Relaxed structures: Pmc21 AlInN2(100) [wurtzite (11-20)] on Cmcm Ta3N5(110)

2 cells of AlInN2(100) on 1 of Ta3N5(110), with [010] along [1-10]; the film is strained by −4.3% and −5.0% in the plane and +4.2% along its normal. The learned potential PET-MAD placed the film on the substrate, for up to three pairs of terminations. DFT then relaxed up to 6 Å on each side of the interface, with the rest of the substrate held and the rest of the film rigid, and the same atoms of each slab alone.

The interface (24 Al, 24 In, 118 N and 42 Ta atoms), relaxed in r2SCAN+rVV10:
208
Lattice="5.4743 0 0 0 10.272 0 0 0 57.6" pbc="T T F"
N 0.017 5.902 6.751
N 0.022 9.509 6.753
N 0.725 2.568 7.055
Ta 0.86 7.705 7.287
Ta 1.366 0.642 7.472
Ta 1.364 4.5 7.472
N 2.422 6.398 7.594
N 2.427 9.009 7.59
N 3.303 3.927 7.949
N 3.302 1.212 7.954
Ta 4.069 5.758 8.23
Ta 4.071 9.65 8.232
Ta 4.644 2.568 8.507
N 5.16 7.705 8.778
N 0.367 0.751 9.04
N 0.366 4.384 9.039
N 3.914 5.898 10.345
N 3.913 9.512 10.345
N 4.569 2.568 10.601
Ta 4.955 7.702 10.804
Ta 0.092 0.607 11.032
Ta 0.092 4.526 11.032
N 0.919 6.36 11.385
N 0.922 9.046 11.386
N 1.83 1.224 11.652
N 1.83 3.912 11.652
Ta 2.659 5.753 11.966
Ta 2.659 9.655 11.966
Ta 3.265 2.568 12.195
N 3.649 7.704 12.341
N 4.333 0.757 12.599
N 4.333 4.379 12.599
N 2.53 5.893 13.988
N 2.53 9.515 13.988
N 3.214 2.568 14.247
Ta 3.597 7.704 14.392
Ta 4.203 0.617 14.621
Ta 4.203 4.519 14.621
N 5.033 6.36 14.935
N 5.033 9.048 14.935
N 0.459 1.224 15.276
N 0.459 3.912 15.276
Ta 1.289 5.753 15.59
Ta 1.289 9.655 15.59
Ta 1.895 2.568 15.819
N 2.278 7.704 15.964
N 2.962 0.757 16.223
N 2.962 4.379 16.223
N 1.159 5.893 17.612
N 1.159 9.515 17.612
N 1.843 2.568 17.87
Ta 2.226 7.704 18.015
Ta 2.832 0.617 18.245
Ta 2.832 4.519 18.245
N 3.662 6.36 18.558
N 3.662 9.048 18.558
N 4.563 1.224 18.899
N 4.563 3.912 18.899
Ta 5.392 5.753 19.213
Ta 5.392 9.655 19.213
Ta 0.524 2.568 19.442
N 0.907 7.704 19.587
N 1.591 0.757 19.846
N 1.591 4.379 19.846
N 5.263 5.893 21.235
N 5.263 9.515 21.235
N 0.472 2.568 21.494
Ta 0.856 7.704 21.639
Ta 1.462 0.617 21.868
Ta 1.462 4.519 21.868
N 2.291 6.36 22.182
N 2.291 9.048 22.182
N 3.192 1.224 22.523
N 3.192 3.912 22.523
Ta 4.021 5.753 22.837
Ta 4.021 9.655 22.837
Ta 4.627 2.568 23.066
N 5.011 7.704 23.211
N 0.221 0.757 23.47
N 0.221 4.379 23.47
N 3.892 5.893 24.858
N 3.892 9.515 24.858
N 4.576 2.568 25.117
Ta 4.959 7.704 25.262
Ta 0.091 0.617 25.491
Ta 0.091 4.519 25.491
N 0.928 6.35 25.809
N 0.925 9.056 25.782
N 1.801 1.229 26.179
N 1.812 3.905 26.167
Ta 2.635 5.729 26.522
Ta 2.627 9.678 26.488
Ta 3.271 2.586 26.663
N 3.696 7.689 26.817
N 4.292 0.786 27.064
N 4.324 4.358 27.11
N 2.486 6.006 28.521
N 2.471 9.365 28.469
Ta 3.646 7.708 28.734
N 3.201 2.619 28.752
Ta 4.334 0.559 29.059
Ta 4.305 4.57 29.165
N 5.131 6.31 29.173
N 5.098 9.059 29.163
N 0.526 1.29 29.672
N 0.432 3.756 30.063
Ta 1.271 9.693 30.162
Ta 2.225 2.564 30.333
Ta 1.242 5.886 30.299
N 2.942 0.559 30.618
N 2.972 4.715 30.75
N 1.376 7.75 30.847
N 3.949 7.612 31.949
N 3.779 2.518 31.95
Al 5.37 3.462 32.013
N 0.157 10.067 31.974
N 0.174 5.296 32.058
Al 3.964 0.663 32.175
Al 3.852 5.822 32.157
Al 0.146 8.213 32.254
N 0.79 2.804 33.628
In 1.053 0.631 33.7
In 2.905 3.223 33.745
In 3.025 8.338 33.67
N 3.139 0.224 33.809
N 3.13 5.341 33.849
In 1.066 5.83 33.864
N 0.955 7.944 33.923
N 0.087 0.009 35.471
Al 3.847 0.678 35.507
N 3.901 2.524 35.464
Al 0.124 3.237 35.47
N 0.063 5.068 35.516
Al 3.861 5.836 35.525
N 3.95 7.68 35.482
Al 0.16 8.43 35.535
N 3.088 0.233 37.212
In 1.016 0.697 37.213
N 0.912 2.835 37.211
In 2.991 3.232 37.212
N 3.088 5.369 37.212
In 1.016 5.833 37.213
N 0.912 7.971 37.211
In 2.991 8.368 37.212
Al 3.839 0.683 38.925
N 3.962 2.523 38.925
Al 0.169 3.278 38.925
N 0.065 5.117 38.927
Al 3.839 5.819 38.925
N 3.962 7.659 38.925
Al 0.169 8.414 38.925
N 0.065 10.253 38.927
N 3.088 0.233 40.639
In 1.016 0.697 40.641
N 0.912 2.835 40.639
In 2.991 3.232 40.639
N 3.088 5.369 40.639
In 1.016 5.833 40.641
N 0.912 7.971 40.639
In 2.991 8.368 40.639
Al 3.839 0.683 42.352
N 3.962 2.523 42.353
Al 0.169 3.278 42.352
N 0.065 5.117 42.354
Al 3.839 5.819 42.352
N 3.962 7.659 42.353
Al 0.169 8.414 42.352
N 0.065 10.253 42.354
N 3.088 0.233 44.067
In 1.016 0.697 44.068
N 0.912 2.835 44.066
In 2.991 3.232 44.067
N 3.088 5.369 44.067
In 1.016 5.833 44.068
N 0.912 7.971 44.066
In 2.991 8.368 44.067
Al 3.839 0.683 45.78
N 3.962 2.523 45.78
Al 0.169 3.278 45.78
N 0.065 5.117 45.781
Al 3.839 5.819 45.78
N 3.962 7.659 45.78
Al 0.169 8.414 45.78
N 0.065 10.253 45.781
N 3.094 0.239 47.481
In 1.017 0.678 47.499
N 0.92 2.817 47.479
In 2.998 3.235 47.491
N 3.094 5.375 47.481
In 1.017 5.814 47.499
N 0.92 7.953 47.479
In 2.998 8.371 47.491
Al 3.827 0.672 49.2
N 3.968 2.514 49.217
Al 0.185 3.243 49.198
N 0.047 5.084 49.22
Al 3.827 5.808 49.2
N 3.968 7.65 49.217
Al 0.185 8.379 49.198
N 0.047 10.22 49.22
N 3.086 0.226 50.879
In 1.045 0.715 50.892
N 0.928 2.793 50.874
In 2.967 3.281 50.887
N 3.086 5.362 50.879
In 1.045 5.851 50.892
N 0.928 7.929 50.874
In 2.967 8.417 50.887

The strained slab of Pmc21 AlInN2(100) [wurtzite (11-20)] alone (24 Al, 24 In and 48 N atoms), relaxed in r2SCAN+rVV10:
96
Lattice="5.4743 0 0 0 10.272 0 0 0 32" pbc="T T F"
N 3.897 2.507 6.524
N 0.116 5.076 6.524
N 3.897 7.643 6.524
N 0.116 10.212 6.524
Al 4.041 0.77 6.86
Al 5.445 3.338 6.859
Al 4.041 5.906 6.86
Al 5.445 8.474 6.859
In 1.051 0.652 8.276
In 2.961 3.219 8.275
In 1.051 5.789 8.276
In 2.961 8.355 8.275
N 3.118 0.224 8.391
N 0.894 2.794 8.391
N 3.118 5.359 8.391
N 0.894 7.93 8.391
N 3.931 2.543 10.042
N 0.085 5.12 10.046
N 3.931 7.679 10.042
N 0.085 10.256 10.046
Al 3.862 0.699 10.087
Al 0.149 3.276 10.085
Al 3.862 5.835 10.087
Al 0.149 8.412 10.084
N 3.091 0.241 11.776
In 1.019 0.705 11.778
N 0.915 2.842 11.776
In 2.994 3.24 11.776
N 3.091 5.377 11.776
In 1.019 5.841 11.778
N 0.915 7.978 11.776
In 2.994 8.376 11.776
Al 3.842 0.691 13.49
N 3.965 2.53 13.49
Al 0.172 3.285 13.49
N 0.068 5.124 13.491
Al 3.842 5.827 13.49
N 3.965 7.666 13.49
Al 0.172 8.421 13.49
N 0.068 10.26 13.491
N 3.091 0.241 15.204
In 1.019 0.705 15.205
N 0.915 2.842 15.203
In 2.994 3.24 15.204
N 3.091 5.377 15.204
In 1.019 5.841 15.205
N 0.915 7.978 15.203
In 2.994 8.376 15.204
Al 3.842 0.691 16.917
N 3.965 2.53 16.918
Al 0.172 3.285 16.917
N 0.068 5.124 16.919
Al 3.842 5.827 16.917
N 3.965 7.666 16.918
Al 0.172 8.421 16.917
N 0.068 10.26 16.919
N 3.091 0.241 18.631
In 1.019 0.705 18.633
N 0.915 2.842 18.631
In 2.994 3.24 18.631
N 3.091 5.377 18.631
In 1.019 5.841 18.633
N 0.915 7.978 18.631
In 2.994 8.376 18.631
Al 3.842 0.691 20.344
N 3.965 2.53 20.345
Al 0.172 3.285 20.344
N 0.068 5.124 20.346
Al 3.842 5.827 20.344
N 3.965 7.666 20.345
Al 0.172 8.421 20.344
N 0.068 10.26 20.346
N 3.097 0.247 22.046
N 0.923 2.825 22.043
N 3.097 5.383 22.046
N 0.923 7.961 22.043
In 1.02 0.686 22.064
In 3.001 3.242 22.055
In 1.02 5.822 22.064
In 3.001 8.378 22.055
Al 3.83 0.68 23.765
N 3.971 2.521 23.782
Al 0.189 3.251 23.763
N 0.05 5.091 23.785
Al 3.83 5.816 23.765
N 3.971 7.657 23.782
Al 0.189 8.387 23.763
N 0.05 10.227 23.785
N 3.088 0.233 25.443
N 0.931 2.8 25.439
N 3.088 5.369 25.443
N 0.931 7.937 25.439
In 1.048 0.722 25.456
In 2.97 3.288 25.452
In 1.048 5.858 25.456
In 2.97 8.424 25.452

The interface (24 Al, 24 In, 118 N and 42 Ta atoms), relaxed in r2SCAN+rVV10:
208
Lattice="5.4743 0 0 0 10.272 0 0 0 57.6" pbc="T T F"
N 0.017 5.902 6.556
N 0.022 9.509 6.558
N 0.725 2.568 6.86
Ta 0.86 7.705 7.092
Ta 1.366 0.642 7.277
Ta 1.364 4.5 7.277
N 2.422 6.398 7.399
N 2.427 9.009 7.395
N 3.302 1.212 7.759
N 3.303 3.927 7.754
Ta 4.069 5.758 8.035
Ta 4.071 9.65 8.037
Ta 4.644 2.568 8.312
N 5.16 7.705 8.584
N 0.367 0.751 8.846
N 0.366 4.384 8.845
N 3.913 9.512 10.15
N 3.914 5.898 10.15
N 4.569 2.568 10.406
Ta 4.955 7.702 10.61
Ta 0.092 0.607 10.837
Ta 0.092 4.526 10.838
N 0.919 6.36 11.191
N 0.922 9.046 11.191
N 1.83 1.224 11.458
N 1.83 3.912 11.458
Ta 2.659 5.753 11.771
Ta 2.659 9.655 11.771
Ta 3.265 2.568 12.001
N 3.649 7.704 12.146
N 4.333 0.757 12.405
N 4.333 4.379 12.405
N 2.53 5.893 13.793
N 2.53 9.515 13.793
N 3.214 2.568 14.052
Ta 3.597 7.704 14.197
Ta 4.203 0.617 14.427
Ta 4.203 4.519 14.427
N 5.033 6.36 14.74
N 5.033 9.048 14.74
N 0.459 1.224 15.081
N 0.459 3.912 15.081
Ta 1.289 5.753 15.395
Ta 1.289 9.655 15.395
Ta 1.895 2.568 15.624
N 2.278 7.704 15.769
N 2.962 0.757 16.028
N 2.962 4.379 16.028
N 1.159 5.893 17.417
N 1.159 9.515 17.417
N 1.843 2.568 17.675
Ta 2.226 7.704 17.821
Ta 2.832 0.617 18.05
Ta 2.832 4.519 18.05
N 3.662 6.36 18.364
N 3.662 9.048 18.364
N 4.563 1.224 18.704
N 4.563 3.912 18.704
Ta 5.392 5.753 19.018
Ta 5.392 9.655 19.018
Ta 0.524 2.568 19.247
N 0.907 7.704 19.393
N 1.591 0.757 19.651
N 1.591 4.379 19.651
N 5.263 5.893 21.04
N 5.263 9.515 21.04
N 0.472 2.568 21.299
Ta 0.856 7.704 21.444
Ta 1.462 0.617 21.673
Ta 1.462 4.519 21.673
N 2.291 6.36 21.987
N 2.291 9.048 21.987
N 3.192 1.224 22.328
N 3.192 3.912 22.328
Ta 4.021 5.753 22.642
Ta 4.021 9.655 22.642
Ta 4.627 2.568 22.871
N 5.011 7.704 23.016
N 0.221 0.757 23.275
N 0.221 4.379 23.275
N 3.892 5.893 24.664
N 3.892 9.515 24.664
N 4.576 2.568 24.922
Ta 4.959 7.704 25.067
Ta 0.091 0.617 25.297
Ta 0.091 4.519 25.297
N 0.928 6.356 25.59
N 0.917 9.051 25.593
N 1.827 3.913 25.94
N 1.81 1.229 25.964
Ta 2.647 5.757 26.266
Ta 2.632 9.652 26.288
Ta 3.261 2.578 26.467
N 3.658 7.687 26.667
N 4.304 0.772 26.867
N 4.341 4.367 26.915
N 2.437 5.895 28.263
N 2.452 9.467 28.263
N 3.198 2.591 28.557
Ta 3.464 7.763 28.7
Ta 4.276 0.554 28.856
Ta 4.281 4.543 28.95
N 4.972 6.346 29.256
N 4.976 9.034 29.282
N 0.493 1.279 29.525
N 0.44 3.804 29.79
Ta 1.33 5.805 29.883
Ta 1.246 9.799 30.075
Ta 2.225 2.571 30.18
N 1.941 7.667 30.273
N 2.948 0.625 30.37
N 2.942 4.523 30.502
In 5.408 3.34 32.043
N 0.658 10.051 32.031
N 3.543 2.408 32.119
In 3.695 5.868 32.094
In 3.982 0.184 32.163
N 0.411 5.451 32.182
In 0.529 7.851 32.169
N 3.935 7.927 32.422
N 1.094 2.368 33.617
Al 1.2 0.497 33.762
Al 2.857 3.032 33.764
N 2.873 4.88 33.785
Al 1.196 5.636 33.929
N 2.888 10.097 33.909
N 1.44 7.454 33.987
Al 3.074 8.258 34.013
N 0.437 0.124 35.516
N 3.631 2.672 35.528
In 0.289 3.009 35.514
In 3.804 5.609 35.538
In 3.819 0.553 35.603
N 0.412 5.149 35.583
In 0.344 8.241 35.567
N 3.78 7.758 35.679
Al 1.144 0.512 37.281
N 1.266 2.351 37.282
Al 2.948 3.106 37.281
N 2.844 4.945 37.283
Al 1.144 5.648 37.281
N 1.266 7.487 37.282
Al 2.948 8.242 37.281
N 2.844 10.081 37.283
N 0.393 0.062 38.995
In 3.795 0.525 38.997
N 3.691 2.663 38.995
In 0.296 3.061 38.995
N 0.393 5.198 38.995
In 3.795 5.662 38.997
N 3.691 7.799 38.995
In 0.296 8.197 38.995
Al 1.144 0.512 40.709
N 1.266 2.351 40.709
Al 2.948 3.106 40.709
N 2.844 4.945 40.71
Al 1.144 5.648 40.709
N 1.266 7.487 40.709
Al 2.948 8.242 40.709
N 2.844 10.081 40.71
N 0.393 0.062 42.423
In 3.795 0.525 42.424
N 3.691 2.663 42.422
In 0.296 3.061 42.423
N 0.393 5.198 42.423
In 3.795 5.662 42.424
N 3.691 7.799 42.422
In 0.296 8.197 42.423
Al 1.144 0.512 44.136
N 1.266 2.351 44.137
Al 2.948 3.106 44.136
N 2.844 4.945 44.138
Al 1.144 5.648 44.136
N 1.266 7.487 44.137
Al 2.948 8.242 44.136
N 2.844 10.081 44.138
N 3.691 2.663 45.85
N 3.691 7.799 45.85
N 0.393 0.062 45.85
In 3.795 0.525 45.852
In 0.296 3.061 45.85
N 0.393 5.198 45.85
In 3.795 5.662 45.852
In 0.296 8.197 45.85
Al 1.159 0.521 47.533
Al 2.927 3.099 47.534
Al 1.159 5.657 47.533
Al 2.927 8.235 47.534
N 1.234 2.367 47.582
N 2.859 4.943 47.58
N 1.234 7.503 47.582
N 2.859 10.079 47.58
N 0.409 0.042 49.228
N 3.679 2.612 49.226
N 0.409 5.178 49.228
N 3.679 7.748 49.226
In 3.828 0.474 49.342
In 0.259 3.04 49.342
In 3.828 5.61 49.342
In 0.259 8.176 49.342
Al 1.342 0.584 50.744
Al 2.746 3.152 50.742
Al 1.342 5.72 50.744
Al 2.746 8.288 50.742
N 1.2 2.319 51.083
N 2.887 4.886 51.081
N 1.2 7.455 51.083
N 2.887 10.023 51.081

The strained slab of Pmc21 AlInN2(100) [wurtzite (11-20)] alone (24 Al, 24 In and 48 N atoms), relaxed in r2SCAN+rVV10:
96
Lattice="5.4743 0 0 0 10.272 0 0 0 32" pbc="T T F"
In 3.83 0.54 6.525
In 0.297 3.108 6.528
In 3.83 5.676 6.525
In 0.297 8.244 6.528
N 0.399 0.058 6.551
N 3.729 2.626 6.551
N 0.399 5.194 6.551
N 3.729 7.762 6.551
Al 1.147 0.505 8.226
N 1.289 2.344 8.206
Al 2.981 3.075 8.226
N 2.839 4.913 8.204
Al 1.147 5.641 8.226
N 1.289 7.479 8.206
Al 2.981 8.211 8.226
N 2.839 10.049 8.204
In 3.803 0.51 9.928
In 0.325 3.068 9.933
In 3.803 5.646 9.928
In 0.325 8.204 9.933
N 0.415 0.075 9.953
N 3.712 2.653 9.956
N 0.415 5.211 9.953
N 3.712 7.789 9.956
Al 1.159 0.514 11.654
N 1.281 2.353 11.655
Al 2.963 3.108 11.654
N 2.859 4.947 11.656
Al 1.159 5.65 11.654
N 1.281 7.489 11.655
Al 2.963 8.245 11.654
N 2.859 10.083 11.656
N 0.407 0.064 13.368
In 3.81 0.528 13.37
N 3.706 2.665 13.368
In 0.311 3.063 13.368
N 0.407 5.2 13.368
In 3.81 5.664 13.37
N 3.706 7.801 13.368
In 0.311 8.199 13.368
Al 1.159 0.514 15.082
N 1.281 2.353 15.082
Al 2.963 3.108 15.082
N 2.859 4.947 15.083
Al 1.159 5.65 15.082
N 1.281 7.489 15.082
Al 2.963 8.245 15.082
N 2.859 10.083 15.083
N 0.407 0.064 16.796
In 3.81 0.528 16.797
N 3.706 2.665 16.795
In 0.311 3.063 16.796
N 0.407 5.2 16.796
In 3.81 5.664 16.797
N 3.706 7.801 16.795
In 0.311 8.199 16.796
Al 1.159 0.514 18.509
N 1.281 2.353 18.509
Al 2.963 3.108 18.509
N 2.859 4.947 18.511
Al 1.159 5.65 18.509
N 1.281 7.489 18.509
Al 2.963 8.245 18.509
N 2.859 10.083 18.511
N 0.407 0.064 20.223
In 3.81 0.528 20.224
N 3.706 2.665 20.223
In 0.311 3.063 20.223
N 0.407 5.2 20.223
In 3.81 5.664 20.224
N 3.706 7.801 20.223
In 0.311 8.199 20.223
Al 1.173 0.523 21.906
Al 2.941 3.101 21.907
Al 1.173 5.659 21.906
Al 2.941 8.237 21.907
N 1.248 2.369 21.955
N 2.873 4.945 21.953
N 1.248 7.505 21.955
N 2.873 10.081 21.953
N 0.423 0.044 23.601
N 3.694 2.614 23.598
N 0.423 5.18 23.601
N 3.694 7.75 23.598
In 3.842 0.476 23.715
In 0.274 3.042 23.715
In 3.842 5.612 23.715
In 0.274 8.178 23.715
Al 1.357 0.586 25.117
Al 2.76 3.154 25.114
Al 1.357 5.722 25.117
Al 2.76 8.29 25.114
N 1.215 2.321 25.456
N 2.902 4.889 25.454
N 1.215 7.457 25.456
N 2.902 10.025 25.454
